Relaxed point defects in Zr4CuN2 (Cmcm)

Each is one defect in a periodic cell, named by the atoms that it adds and removes. Nearby atoms may have rearranged, and its site needn't be the most stable one. Unless it was free, the lattice is the bulk crystal's, which may come from another functional.

One N vacancy (Cu10N19Zr40), relaxed in r2SCAN:
69
Lattice="-8.2924 -5.5375 0 16.5848 0 0 0 0 11.6627" pbc="T T T"
Zr -4.987 -5.534 0
Zr 4.987 -5.534 0
Zr 8.292 -5.529 0.005
N -1.656 -1.477 0.718
N 1.656 -1.477 0.718
N 4.974 -1.456 0.718
N 11.611 -1.456 0.718
Zr -3.326 -2.894 1.256
Zr 0 -2.923 1.25
Zr 3.326 -2.894 1.256
Zr 6.624 -2.942 1.261
Zr 9.961 -2.942 1.261
Cu -4.975 -4.254 2.909
Cu 4.975 -4.254 2.909
Cu -1.668 -4.223 2.917
Cu 1.668 -4.223 2.917
Cu 8.292 -4.248 2.911
Zr 1.652 -0.79 2.914
Zr 4.999 -0.783 2.91
Zr 11.585 -0.783 2.91
Zr 14.932 -0.79 2.914
Zr 8.292 -0.739 3.013
Zr -3.322 -2.902 4.574
Zr 0 -2.91 4.578
Zr 3.322 -2.902 4.574
Zr 6.635 -2.912 4.583
Zr 9.95 -2.912 4.583
N -1.667 -1.474 5.117
N 1.667 -1.474 5.117
N 4.975 -1.475 5.119
N 8.292 -1.482 5.137
N 11.61 -1.475 5.119
Zr -4.972 -5.537 5.827
Zr 4.972 -5.537 5.827
Zr 0 -0.005 5.826
Zr 6.633 -0.001 5.848
Zr 9.952 -0.001 5.848
N -3.319 -4.06 6.545
N 3.319 -4.06 6.545
N 0 -4.064 6.559
N 6.638 -4.068 6.554
N 9.947 -4.068 6.554
Zr -1.656 -2.632 7.086
Zr 1.656 -2.632 7.086
Zr 4.979 -2.632 7.089
Zr 8.292 -2.635 7.105
Zr 11.606 -2.632 7.089
Zr -3.323 -4.739 8.743
Zr 3.323 -4.739 8.743
Cu 0 -1.292 8.742
Cu 3.324 -1.292 8.745
Cu 6.621 -1.28 8.741
Cu 9.963 -1.28 8.741
Cu 13.26 -1.292 8.745
Zr -6.627 -4.766 8.752
Zr 0 -4.754 8.761
Zr 6.627 -4.766 8.752
Zr 8.292 -2.677 10.371
Zr -1.651 -2.623 10.413
Zr 1.651 -2.623 10.413
Zr 4.984 -2.625 10.42
Zr 11.6 -2.625 10.42
N -3.328 -4.065 10.947
N 3.328 -4.065 10.947
N 6.625 -4.086 10.941
N 9.96 -4.086 10.941
N 0 -4.108 10.965
Zr -1.733 -5.494 11.624
Zr 1.733 -5.494 11.624

One interstitial He atom (Cu10HeN20Zr40), relaxed in r2SCAN with the lattice free:
71
Lattice="8.3031 -5.5442 0 16.6061 0 0 0 0 11.6586" pbc="T T T"
Zr 14.94 -5.542 0
Zr 21.594 -5.542 0
N 4.975 -1.476 0.713
N 8.32 -1.456 0.74
N 11.607 -1.456 0.74
N 14.952 -1.476 0.713
N 18.267 -1.484 0.719
Zr 9.964 -2.978 1.165
Zr 6.654 -2.902 1.239
Zr 13.274 -2.902 1.239
Zr 16.606 -2.919 1.256
Zr 19.927 -2.919 1.256
Cu 8.312 -4.26 2.915
Cu 11.615 -4.26 2.915
Cu 18.267 -4.307 2.915
Cu 14.889 -4.212 2.915
Cu 21.645 -4.212 2.915
He 9.964 -1.81 2.915
Zr 1.661 -0.795 2.915
Zr 4.98 -0.804 2.915
Zr 14.948 -0.804 2.915
Zr 8.162 -0.703 2.915
Zr 11.765 -0.703 2.915
Zr 6.654 -2.902 4.59
Zr 13.274 -2.902 4.59
Zr 16.606 -2.919 4.573
Zr 19.927 -2.919 4.573
Zr 9.964 -2.978 4.664
N 4.975 -1.476 5.116
N 8.32 -1.456 5.089
N 11.607 -1.456 5.089
N 14.952 -1.476 5.116
N 18.267 -1.484 5.11
Zr 14.94 -5.542 5.83
Zr 18.267 -5.537 5.833
Zr 21.594 -5.542 5.83
Zr 3.327 -0.007 5.831
Zr 16.6 -0.007 5.831
N 16.604 -4.076 6.546
N 19.929 -4.076 6.546
N 6.641 -4.076 6.551
N 9.964 -4.085 6.559
N 13.287 -4.076 6.551
Zr 4.978 -2.634 7.083
Zr 8.292 -2.632 7.092
Zr 11.636 -2.632 7.092
Zr 14.949 -2.634 7.083
Zr 18.267 -2.639 7.08
Zr 9.964 -4.753 8.744
Zr 13.285 -4.757 8.744
Zr 16.602 -4.758 8.744
Zr 19.931 -4.758 8.744
Zr 23.248 -4.757 8.744
Cu 3.316 -1.294 8.744
Cu 6.636 -1.29 8.744
Cu 9.964 -1.293 8.744
Cu 13.292 -1.29 8.744
Cu 16.612 -1.294 8.744
Zr 4.978 -2.634 10.405
Zr 8.292 -2.632 10.396
Zr 11.636 -2.632 10.396
Zr 14.949 -2.634 10.405
Zr 18.267 -2.639 10.408
N 6.641 -4.076 10.937
N 9.964 -4.085 10.929
N 13.287 -4.076 10.937
N 16.604 -4.076 10.942
N 19.929 -4.076 10.942
Zr 18.267 -5.537 11.655
Zr 3.327 -0.007 11.657
Zr 16.6 -0.007 11.657

One interstitial H atom (Cu10HN20Zr40), relaxed in r2SCAN with the lattice free:
71
Lattice="8.2969 -5.5387 0 16.5937 0 0 0 0 11.6633" pbc="T T T"
N 4.977 -1.463 0.695
N 8.305 -1.455 0.703
N 11.611 -1.455 0.703
N 14.939 -1.463 0.695
N 18.255 -1.466 0.698
Zr 6.642 -2.892 1.226
Zr 9.958 -2.917 1.209
Zr 13.275 -2.892 1.226
Zr 16.595 -2.901 1.236
Zr 19.915 -2.901 1.236
Cu 8.289 -4.248 2.896
Cu 11.627 -4.248 2.896
Cu 14.912 -4.213 2.896
Cu 18.255 -4.248 2.896
Cu 21.598 -4.213 2.896
H 9.958 -1.801 2.896
Zr 1.661 -0.782 2.896
Zr 4.98 -0.787 2.896
Zr 14.936 -0.787 2.896
Zr 8.247 -0.748 2.896
Zr 11.669 -0.748 2.896
Zr 6.642 -2.892 4.566
Zr 9.958 -2.917 4.583
Zr 13.275 -2.892 4.566
Zr 16.595 -2.901 4.557
Zr 19.915 -2.901 4.557
N 4.977 -1.463 5.097
N 8.305 -1.455 5.089
N 11.611 -1.455 5.089
N 14.939 -1.463 5.097
N 18.255 -1.466 5.094
Zr 8.298 -5.53 5.81
Zr 11.619 -5.53 5.81
Zr 14.934 -5.528 5.81
Zr 18.255 -5.522 5.824
Zr 21.576 -5.528 5.81
N 6.64 -4.061 6.531
N 9.958 -4.068 6.536
N 13.277 -4.061 6.531
N 16.594 -4.06 6.529
N 19.916 -4.06 6.529
Zr 4.979 -2.623 7.068
Zr 8.297 -2.624 7.069
Zr 11.619 -2.624 7.069
Zr 14.937 -2.623 7.068
Zr 18.255 -2.625 7.065
Zr 9.958 -4.743 8.728
Zr 13.279 -4.743 8.728
Zr 16.592 -4.741 8.728
Zr 19.918 -4.741 8.728
Zr 23.231 -4.743 8.728
Cu 3.317 -1.286 8.728
Cu 6.642 -1.284 8.728
Cu 9.958 -1.283 8.728
Cu 13.275 -1.284 8.728
Cu 16.599 -1.286 8.728
Zr 4.979 -2.623 10.387
Zr 8.297 -2.624 10.387
Zr 11.619 -2.624 10.387
Zr 14.937 -2.623 10.387
Zr 18.255 -2.625 10.39
N 6.64 -4.061 10.924
N 9.958 -4.068 10.919
N 13.277 -4.061 10.924
N 16.594 -4.06 10.926
N 19.916 -4.06 10.926
Zr 8.298 -5.53 11.645
Zr 11.619 -5.53 11.645
Zr 14.934 -5.528 11.646
Zr 18.255 -5.522 11.632
Zr 21.576 -5.528 11.646

One interstitial O atom (Cu10N20OZr40), relaxed in r2SCAN with the lattice free:
71
Lattice="8.3209 -5.5391 0 16.6418 0 0 0 0 11.6879" pbc="T T T"
Zr 6.654 -0.01 0.028
Zr 9.971 -0.003 0.015
Zr 13.311 -0.003 0.015
Zr 16.628 -0.01 0.028
Zr 3.32 -0.027 0.074
N 4.992 -1.483 0.734
N 8.312 -1.479 0.742
N 14.97 -1.479 0.742
N 18.29 -1.483 0.734
N 11.641 -1.487 0.752
Zr 6.647 -2.917 1.277
Zr 9.964 -2.902 1.288
Zr 13.318 -2.902 1.288
Zr 16.635 -2.917 1.277
Zr 19.962 -2.92 1.272
Cu 8.318 -4.255 2.939
Cu 11.641 -4.254 2.939
Cu 14.964 -4.255 2.939
Cu 18.302 -4.247 2.939
Cu 21.621 -4.247 2.939
Zr 1.655 -0.803 2.939
Zr 4.985 -0.803 2.939
Zr 8.309 -0.785 2.939
Zr 11.641 -0.786 2.939
Zr 14.973 -0.785 2.939
Zr 6.647 -2.917 4.602
Zr 9.964 -2.902 4.591
Zr 13.318 -2.902 4.591
Zr 16.635 -2.917 4.602
Zr 19.962 -2.92 4.607
N 4.992 -1.483 5.145
N 8.312 -1.479 5.137
N 11.641 -1.487 5.127
N 14.97 -1.479 5.137
N 18.29 -1.483 5.145
Zr 3.32 -0.027 5.804
Zr 6.654 -0.01 5.851
Zr 9.971 -0.003 5.864
Zr 13.311 -0.003 5.864
Zr 16.628 -0.01 5.851
N 6.64 -4.075 6.569
N 9.996 -4.089 6.559
N 13.287 -4.089 6.559
N 16.643 -4.075 6.569
N 19.962 -4.07 6.582
Zr 8.317 -2.654 7.099
Zr 14.965 -2.654 7.099
Zr 4.984 -2.64 7.12
Zr 11.641 -2.589 7.097
Zr 18.298 -2.64 7.12
Zr 9.879 -4.815 8.783
Zr 13.404 -4.815 8.783
Zr 19.962 -4.775 8.783
Zr 16.62 -4.741 8.783
Zr 23.304 -4.741 8.783
O 11.641 -3.83 8.783
Cu 6.716 -1.352 8.783
Cu 16.566 -1.352 8.783
Cu 3.32 -1.325 8.783
Cu 9.907 -1.245 8.783
Cu 13.375 -1.245 8.783
Zr 4.984 -2.64 10.446
Zr 18.298 -2.64 10.446
Zr 8.317 -2.654 10.468
Zr 14.965 -2.654 10.468
Zr 11.641 -2.589 10.47
N 6.64 -4.075 10.997
N 9.996 -4.089 11.007
N 13.287 -4.089 11.007
N 16.643 -4.075 10.997
N 19.962 -4.07 10.985

One interstitial P atom (Cu10N20PZr40), relaxed in r2SCAN with the lattice free:
71
Lattice="-8.3749 -5.5554 0.0079 16.7501 -0.0005 -0.0113 -0.0079 -0.0048 11.7598" pbc="T T T"
Zr 1.645 -5.549 0.016
Zr 13.344 -0.015 0.025
Zr 16.535 -0.106 0.114
Zr 6.683 -0.013 0.05
Zr 3.455 -0.12 0.167
N 1.635 -1.566 0.793
N -1.761 -1.541 0.791
N 5.039 -1.541 0.781
N 8.339 -1.477 0.766
N 11.694 -1.482 0.775
Zr -0.033 -2.957 1.318
Zr 3.318 -2.962 1.314
Zr -3.389 -2.928 1.328
Zr 6.669 -2.938 1.314
Zr 10.006 -2.814 1.405
Cu -5.057 -4.296 3.004
Cu -1.73 -4.263 2.995
Cu 1.64 -4.257 2.994
Cu 5.009 -4.255 2.993
Cu 8.336 -4.294 2.991
Zr 1.636 -0.823 2.965
Zr 5.006 -0.827 2.985
Zr 8.316 -0.757 2.984
Zr 15.03 -0.812 2.981
Zr 11.709 -0.747 2.982
Zr -3.372 -2.906 4.628
Zr 6.661 -2.923 4.645
Zr 9.996 -2.889 4.614
Zr -0.023 -2.926 4.655
Zr 3.315 -2.936 4.66
N 11.693 -1.475 5.149
N -1.711 -1.495 5.191
N 1.636 -1.496 5.184
N 4.996 -1.494 5.192
N 8.341 -1.474 5.176
Zr 3.324 -0.045 5.809
Zr 1.641 -5.554 5.926
Zr 6.67 -0.015 5.893
Zr 13.372 -0.011 5.913
Zr 16.7 -0.014 5.853
N 10.017 -4.073 6.531
N -3.37 -4.09 6.579
N -0.027 -4.09 6.628
N 3.313 -4.087 6.638
N 6.659 -4.094 6.616
Zr -1.693 -2.667 7.144
Zr 8.322 -2.652 7.124
Zr 11.703 -2.636 7.116
Zr 4.99 -2.66 7.166
Zr 1.643 -2.637 7.178
Zr -6.778 -4.856 8.674
Zr -3.318 -4.797 8.843
Zr 6.676 -4.76 8.84
N -5.054 -3.802 8.812
Cu 3.346 -1.365 8.846
Cu 6.663 -1.34 8.802
Cu 9.95 -1.241 8.826
Cu 13.474 -1.236 8.817
Zr -0.04 -4.772 8.854
Zr 3.318 -4.779 8.85
Cu -0.114 -1.359 8.851
Zr 4.972 -2.673 10.539
Zr 1.636 -2.638 10.539
Zr 8.211 -2.566 10.522
Zr 11.79 -2.583 10.49
Zr -1.694 -2.684 10.558
P 9.985 -4.186 11.095
N -3.368 -4.103 11.118
N -0.025 -4.091 11.085
N 3.302 -4.087 11.074
N 6.628 -4.098 11.081

One interstitial C atom (CCu10N20Zr40), relaxed in r2SCAN with the lattice free:
71
Lattice="8.3008 -5.5309 -0.0491 16.6017 0 0 0 0.1044 11.7315" pbc="T T T"
N 4.99 -1.537 0.635
N 18.254 -1.537 0.635
N 11.622 -1.565 0.713
N 8.319 -1.528 0.694
N 14.925 -1.528 0.694
Zr 10.029 -3.056 1.241
Zr 13.215 -3.056 1.241
Zr 19.923 -2.983 1.224
Zr 6.649 -2.934 1.223
Zr 16.595 -2.934 1.223
C 11.622 -4.762 1.737
Zr 1.73 -0.676 2.78
Zr 4.912 -0.676 2.78
Cu 18.255 -4.22 2.933
Cu 21.591 -4.22 2.933
Zr 8.327 -0.769 2.853
Zr 11.622 -0.782 2.911
Zr 14.917 -0.769 2.853
Cu 8.245 -4.2 2.974
Cu 14.999 -4.2 2.974
Cu 11.622 -4.052 3.41
Zr 19.923 -2.793 4.549
Zr 6.602 -2.773 4.568
Zr 16.642 -2.773 4.568
Zr 9.904 -2.746 4.647
Zr 13.34 -2.746 4.647
N 4.971 -1.342 5.095
N 8.249 -1.334 5.125
N 14.995 -1.334 5.125
N 18.273 -1.342 5.095
N 11.622 -1.349 5.17
Zr 8.306 -5.42 5.77
Zr 11.622 -5.433 5.779
Zr 14.938 -5.42 5.77
Zr 18.257 -5.416 5.798
Zr 21.589 -5.416 5.798
N 6.639 -3.955 6.529
N 16.605 -3.955 6.529
N 19.923 -3.963 6.527
N 9.961 -3.946 6.561
N 13.283 -3.946 6.561
Zr 4.971 -2.535 7.085
Zr 8.274 -2.528 7.109
Zr 11.622 -2.512 7.127
Zr 14.969 -2.528 7.109
Zr 18.273 -2.535 7.085
Zr 9.951 -4.656 8.719
Zr 13.293 -4.656 8.719
Zr 16.603 -4.657 8.734
Zr 19.923 -4.669 8.745
Zr 23.242 -4.657 8.734
Cu 3.321 -1.211 8.758
Cu 6.636 -1.212 8.778
Cu 9.938 -1.202 8.772
Cu 13.306 -1.202 8.772
Cu 16.608 -1.212 8.778
Zr 4.991 -2.581 10.414
Zr 8.308 -2.551 10.437
Zr 14.936 -2.551 10.437
Zr 18.253 -2.581 10.414
Zr 11.622 -2.53 10.398
N 9.966 -3.989 10.915
N 13.277 -3.989 10.915
N 6.643 -3.989 10.961
N 16.601 -3.989 10.961
N 19.923 -3.995 10.962
Zr 3.321 0.025 11.635
Zr 9.962 0.049 11.714
Zr 13.282 0.049 11.714
Zr 6.687 0.063 11.668
Zr 16.557 0.063 11.668

One interstitial Ni atom (Cu10N20NiZr40), relaxed in r2SCAN with the lattice free:
71
Lattice="8.3087 -5.5624 -0.0173 16.6175 0 0 0 0.0378 11.726" pbc="T T T"
N 11.634 -1.561 0.6
N 4.985 -1.497 0.713
N 8.309 -1.504 0.705
N 14.959 -1.504 0.705
N 18.283 -1.497 0.713
Zr 9.943 -2.984 1.224
Zr 13.325 -2.984 1.224
Zr 6.647 -2.933 1.25
Zr 16.621 -2.933 1.25
Zr 19.943 -2.936 1.26
Zr 11.634 -0.966 2.718
Cu 8.277 -4.256 2.946
Cu 14.991 -4.256 2.946
Cu 18.271 -4.258 2.892
Cu 21.614 -4.258 2.892
Cu 11.634 -4.239 2.92
Zr 1.639 -0.754 2.894
Zr 5.012 -0.754 2.894
Zr 8.326 -0.804 2.898
Zr 14.942 -0.804 2.898
Ni 19.943 -5.027 4.454
Zr 6.653 -2.883 4.595
Zr 9.972 -2.903 4.605
Zr 13.295 -2.903 4.605
Zr 16.615 -2.883 4.595
Zr 19.943 -2.678 4.593
N 8.311 -1.46 5.141
N 11.634 -1.497 5.146
N 14.957 -1.46 5.141
N 5.03 -1.42 5.149
N 18.238 -1.42 5.149
Zr 8.321 -5.543 5.843
Zr 14.947 -5.543 5.843
Zr 11.634 -5.505 5.864
Zr 9.841 -0.025 6.04
Zr 13.427 -0.025 6.04
N 6.654 -4.061 6.578
N 9.969 -4.056 6.574
N 13.299 -4.056 6.574
N 16.614 -4.061 6.578
N 19.943 -4.051 6.581
Zr 8.301 -2.655 7.13
Zr 14.966 -2.655 7.13
Zr 4.981 -2.621 7.132
Zr 11.634 -2.632 7.136
Zr 18.286 -2.621 7.132
Zr 9.962 -4.768 8.782
Zr 13.306 -4.768 8.782
Zr 19.943 -4.754 8.789
Zr 16.603 -4.746 8.811
Zr 23.282 -4.746 8.81
Cu 3.325 -1.285 8.799
Cu 6.651 -1.29 8.792
Cu 9.963 -1.277 8.8
Cu 13.305 -1.277 8.8
Cu 16.616 -1.29 8.792
Zr 11.634 -2.655 10.428
Zr 4.983 -2.628 10.464
Zr 8.306 -2.63 10.454
Zr 14.962 -2.63 10.454
Zr 18.285 -2.628 10.464
N 6.641 -4.065 10.997
N 9.972 -4.082 10.969
N 13.296 -4.082 10.969
N 16.627 -4.065 10.997
N 19.943 -4.069 10.993
Zr 3.325 0.004 11.711
Zr 6.653 0.013 11.72
Zr 9.969 0.006 11.702
Zr 13.299 0.006 11.702
Zr 16.615 0.013 11.72

One interstitial S atom (Cu10N20SZr40), relaxed in r2SCAN with the lattice free:
71
Lattice="-8.3692 -5.556 -0.0012 16.7392 -0.0013 0.0073 0.0051 -0.0053 11.742" pbc="T T T"
Zr -1.629 -5.544 0.045
Zr 1.699 -5.524 0.028
Zr 5.031 -5.548 0.066
Zr 3.545 -0.088 0.143
Zr -0.114 -0.103 0.177
N -1.692 -1.509 0.787
N 1.709 -1.515 0.789
N 5.095 -1.511 0.795
N 8.391 -1.468 0.793
N 11.749 -1.457 0.781
Zr -3.317 -2.917 1.318
Zr 0.029 -2.943 1.318
Zr 3.371 -2.938 1.323
Zr 6.723 -2.904 1.329
Zr 10.086 -2.793 1.413
Cu -4.996 -4.273 2.984
Cu 8.4 -4.271 2.993
Cu -1.656 -4.238 2.997
Cu 1.699 -4.24 2.997
Cu 5.07 -4.246 2.995
Zr 1.703 -0.804 2.971
Zr 5.061 -0.79 2.996
Zr 15.082 -0.807 2.999
Zr 8.384 -0.737 2.994
Zr 11.766 -0.742 2.995
Zr -3.315 -2.907 4.647
Zr 6.714 -2.893 4.63
Zr 10.09 -2.876 4.628
Zr 0.028 -2.918 4.666
Zr 3.366 -2.911 4.657
N -1.654 -1.478 5.195
N 1.708 -1.48 5.185
N 5.053 -1.479 5.191
N 8.397 -1.461 5.166
N 11.746 -1.459 5.186
Zr 0.02 -0.028 5.815
Zr -4.977 -5.552 5.863
Zr 5.049 -5.555 5.906
Zr -1.653 -5.548 5.922
Zr 1.703 -5.539 5.932
N 10.07 -4.069 6.55
N -3.312 -4.075 6.618
N 0.03 -4.072 6.64
N 3.368 -4.073 6.63
N 6.716 -4.076 6.585
Zr 5.037 -2.65 7.146
Zr 8.388 -2.622 7.134
Zr 11.763 -2.636 7.136
Zr -1.645 -2.641 7.17
Zr 1.7 -2.621 7.179
Zr -6.612 -4.838 8.652
Zr 6.667 -4.781 8.848
Zr -3.333 -4.741 8.839
N 8.407 -3.789 8.832
Cu 0.006 -1.338 8.847
Cu 13.408 -1.32 8.814
Cu 6.612 -1.219 8.82
Cu 10.147 -1.221 8.835
Zr 0.024 -4.766 8.851
Zr 3.386 -4.75 8.853
Cu 3.456 -1.34 8.853
Zr -1.635 -2.653 10.533
Zr 1.704 -2.625 10.535
Zr 8.298 -2.52 10.484
Zr 11.861 -2.547 10.526
Zr 5.04 -2.664 10.554
S 10.086 -4.172 11.086
N -3.295 -4.085 11.07
N 0.037 -4.068 11.067
N 3.369 -4.073 11.079
N 6.712 -4.088 11.112

One interstitial B atom (BCu10N20Zr40), relaxed in r2SCAN with the lattice free:
71
Lattice="8.307 -5.5368 0.0412 16.614 0 0 0 -0.0878 11.7338" pbc="T T T"
Zr 8.305 -5.503 0.041
Zr 11.635 -5.503 0.041
Zr 18.277 -5.529 0.048
Zr 14.96 -5.509 0.06
Zr 21.594 -5.509 0.06
N 5.034 -1.417 0.717
N 8.321 -1.432 0.744
N 11.619 -1.432 0.744
N 14.906 -1.417 0.717
N 18.277 -1.426 0.687
Zr 16.548 -2.827 1.2
Zr 20.006 -2.827 1.2
Zr 6.68 -2.867 1.271
Zr 9.97 -2.889 1.289
Zr 13.26 -2.867 1.271
Cu 18.277 -4.15 2.367
Cu 8.308 -4.289 2.923
Cu 11.632 -4.289 2.923
Cu 14.908 -4.275 2.877
Cu 21.646 -4.275 2.877
Zr 1.663 -0.848 2.933
Zr 4.969 -0.834 2.983
Zr 8.345 -0.792 3.042
Zr 11.594 -0.792 3.042
Zr 14.971 -0.834 2.983
B 18.277 -4.825 4.064
Zr 16.662 -3.081 4.617
Zr 19.892 -3.081 4.617
Zr 6.636 -3.01 4.627
Zr 9.97 -3.023 4.628
Zr 13.304 -3.01 4.627
N 18.277 -1.602 5.139
N 4.979 -1.581 5.159
N 8.29 -1.612 5.22
N 11.65 -1.612 5.22
N 14.961 -1.581 5.159
Zr 3.324 -0.113 5.866
Zr 6.619 -0.106 5.9
Zr 13.321 -0.106 5.9
Zr 16.616 -0.113 5.866
Zr 9.97 -0.142 5.985
N 6.642 -4.16 6.616
N 9.97 -4.165 6.616
N 13.298 -4.16 6.616
N 16.611 -4.157 6.673
N 19.943 -4.157 6.673
Zr 4.981 -2.721 7.145
Zr 14.959 -2.721 7.145
Zr 8.298 -2.751 7.166
Zr 11.642 -2.751 7.166
Zr 18.277 -2.708 7.17
Zr 9.97 -4.842 8.833
Zr 13.288 -4.833 8.842
Zr 23.266 -4.833 8.842
Cu 3.339 -1.372 8.808
Cu 6.653 -1.375 8.8
Cu 9.97 -1.378 8.817
Cu 13.287 -1.375 8.8
Cu 16.601 -1.372 8.808
Zr 16.604 -4.824 8.856
Zr 19.95 -4.824 8.856
Zr 5.016 -2.696 10.466
Zr 8.316 -2.706 10.491
Zr 11.624 -2.706 10.491
Zr 14.924 -2.696 10.466
Zr 18.277 -2.688 10.463
N 6.65 -4.129 11.042
N 9.97 -4.135 11.044
N 13.29 -4.129 11.042
N 16.608 -4.119 11.013
N 19.946 -4.119 11.013

One interstitial Ag atom (AgCu10N20Zr40), relaxed in r2SCAN with the lattice free:
71
Lattice="-8.3268 -5.5721 -0.0115 16.6541 -0.0011 -0.0149 -0.0104 0.0403 11.7494" pbc="T T T"
N 8.359 -1.59 0.556
N 11.689 -1.527 0.642
N -1.643 -1.495 0.659
N 1.701 -1.498 0.666
N 5.033 -1.505 0.662
Zr -3.296 -2.956 1.187
Zr 6.651 -3.015 1.174
Zr 10.061 -3.018 1.162
Zr 0.011 -2.903 1.171
Zr 3.385 -2.92 1.18
Zr 8.357 -1.047 2.652
Cu -1.637 -4.248 2.791
Zr 11.72 -0.89 2.847
Zr 14.982 -0.771 2.841
Cu -4.925 -4.265 2.91
Ag 1.687 -4.311 2.894
Cu 4.971 -4.275 2.912
Cu 8.352 -4.249 2.876
Zr 1.719 -0.757 2.855
Zr 5.063 -0.805 2.866
Cu -0.202 -5.077 4.444
Zr -3.296 -2.921 4.572
Zr 3.387 -2.864 4.599
Zr 6.682 -2.918 4.579
Zr 10.024 -2.927 4.565
Zr 0.024 -2.666 4.592
N 5.019 -1.462 5.127
N 8.359 -1.518 5.104
N 11.689 -1.49 5.096
N -1.68 -1.429 5.123
N 1.728 -1.415 5.121
Zr 8.348 -5.52 5.828
Zr 3.331 0.01 5.846
Zr 13.354 -0.002 5.815
Zr 10.132 -0.024 5.966
Zr 6.489 -0.064 6.121
N 0.015 -4.08 6.55
N 6.679 -4.081 6.545
N 10.015 -4.067 6.539
N -3.331 -4.077 6.57
N 3.36 -4.087 6.551
Zr 5.011 -2.686 7.115
Zr 8.346 -2.654 7.098
Zr 11.686 -2.665 7.088
Zr -1.642 -2.64 7.108
Zr 1.683 -2.645 7.099
Cu 13.336 -1.3 8.749
Zr -6.638 -4.779 8.764
Zr -3.334 -4.758 8.807
Zr 0.021 -4.764 8.77
Zr 3.361 -4.769 8.777
Zr 6.675 -4.791 8.752
Cu 0.024 -1.296 8.764
Cu 3.352 -1.295 8.763
Cu 6.675 -1.284 8.779
Cu 10.015 -1.287 8.755
Zr 8.342 -2.666 10.399
Zr -1.644 -2.635 10.428
Zr 1.688 -2.636 10.432
Zr 5.015 -2.647 10.425
Zr 11.676 -2.643 10.414
N 6.683 -4.098 10.936
N 10.009 -4.095 10.93
N -3.304 -4.076 10.975
N 0.024 -4.08 10.966
N 3.342 -4.082 10.966
Zr 0.019 0.003 11.685
Zr 3.356 0.006 11.697
Zr 6.679 -0.002 11.682
Zr 10.021 -0.005 11.658
Zr 13.336 0.003 11.686
